Relaxed surfaces of Ti3Ta2C4 (C2/m)

Miller indices refer to the conventional cell with roughly a = 10.3 Å, b = 3.1 Å, c = 7.6 Å, beta = 121.4°. A slab's termination, or an adsorbate's site, needn't be the most stable one. Unless it was free, the lattice is the bulk crystal's, which may come from another functional.

A (001) slab (8 C, 4 Ta and 6 Ti atoms), relaxed in PBEsol:
18
Lattice="3.0833 0 0 -1.5416 5.1442 0 0 0 26.3783" pbc="T T F"
Ti 0 4.709 7.531
C 0 0.876 7.907
Ta 1.542 2.24 8.659
C 0 3.726 9.294
Ti 1.542 5.11 9.979
C 1.542 1.397 10.587
Ta 0 2.837 11.223
C 1.542 4.236 11.919
Ti 1.542 0.403 12.465
Ti 1.542 3.529 13.913
C 0 4.84 14.459
Ta 0 1.094 15.155
C 1.542 2.534 15.791
Ti 0 3.966 16.399
C 0 0.205 17.085
Ta 1.542 1.692 17.719
C 0 3.055 18.471
Ti 1.542 4.367 18.847

A (001) slab with C2Ta2Ti beyond the crystal's formula (14 C, 8 Ta and 10 Ti atoms), relaxed in PBEsol:
32
Lattice="3.0833 0 0 0 10.2885 0 0 0 26.3783" pbc="T T F"
Ti 0 4.786 7.552
C 1.542 6.078 7.941
Ta 1.542 2.394 8.723
Ta 0 7.443 8.783
C 0 3.718 9.309
C 1.542 8.874 9.266
Ti 1.542 5.134 10.018
Ti 0 10.205 9.955
C 1.542 1.389 10.522
C 0 6.531 10.635
Ta 0 2.78 11.256
Ta 1.542 7.955 11.319
C 1.542 4.204 11.946
C 0 9.398 11.892
Ti 1.542 0.415 12.434
Ti 0 5.501 12.476
Ti 1.542 3.516 13.945
Ti 0 8.719 13.902
C 1.542 10.016 14.432
C 0 4.822 14.486
Ta 0 1.152 15.123
Ta 1.542 6.265 15.059
C 0 7.689 15.743
C 1.542 2.542 15.857
Ti 0 4.014 16.423
Ti 1.542 9.085 16.36
C 0 0.213 17.07
C 1.542 5.346 17.112
Ta 0 6.776 17.595
Ta 1.542 1.537 17.655
C 1.542 8.142 18.437
Ti 0 9.434 18.826

A (001) slab with Ti2 beyond the crystal's formula (16 C, 8 Ta and 14 Ti atoms), relaxed in PBEsol:
38
Lattice="3.0833 0 0 0 10.2885 0 0 0 29.3115" pbc="T T F"
Ti 0 1.873 7.693
Ti 1.542 9.937 8.936
Ti 0 4.665 8.958
C 1.542 6.01 9.338
C 0 0.904 9.462
Ta 0 7.373 10.087
Ta 1.542 2.303 10.199
C 1.542 8.879 10.704
C 0 3.75 10.799
Ti 1.542 5.13 11.436
Ti 0 10.278 11.41
C 0 6.552 12.025
C 1.542 1.396 12.115
Ta 0 2.855 12.732
Ta 1.542 7.986 12.652
C 1.542 4.267 13.391
C 0 9.358 13.377
Ti 1.542 0.372 13.919
Ti 0 5.573 13.926
Ti 1.542 3.56 15.393
Ti 0 8.647 15.386
C 0 4.861 15.935
C 1.542 9.953 15.92
Ta 0 1.077 16.58
Ta 1.542 6.234 16.659
C 1.542 2.536 17.196
C 0 7.668 17.286
Ti 0 3.942 17.902
Ti 1.542 9.09 17.875
C 0 0.182 18.512
C 1.542 5.341 18.607
Ta 1.542 1.629 19.113
Ta 0 6.847 19.225
C 0 3.028 19.849
C 1.542 8.209 19.973
Ti 1.542 4.283 20.376
Ti 0 9.555 20.354
Ti 0 2.058 21.618
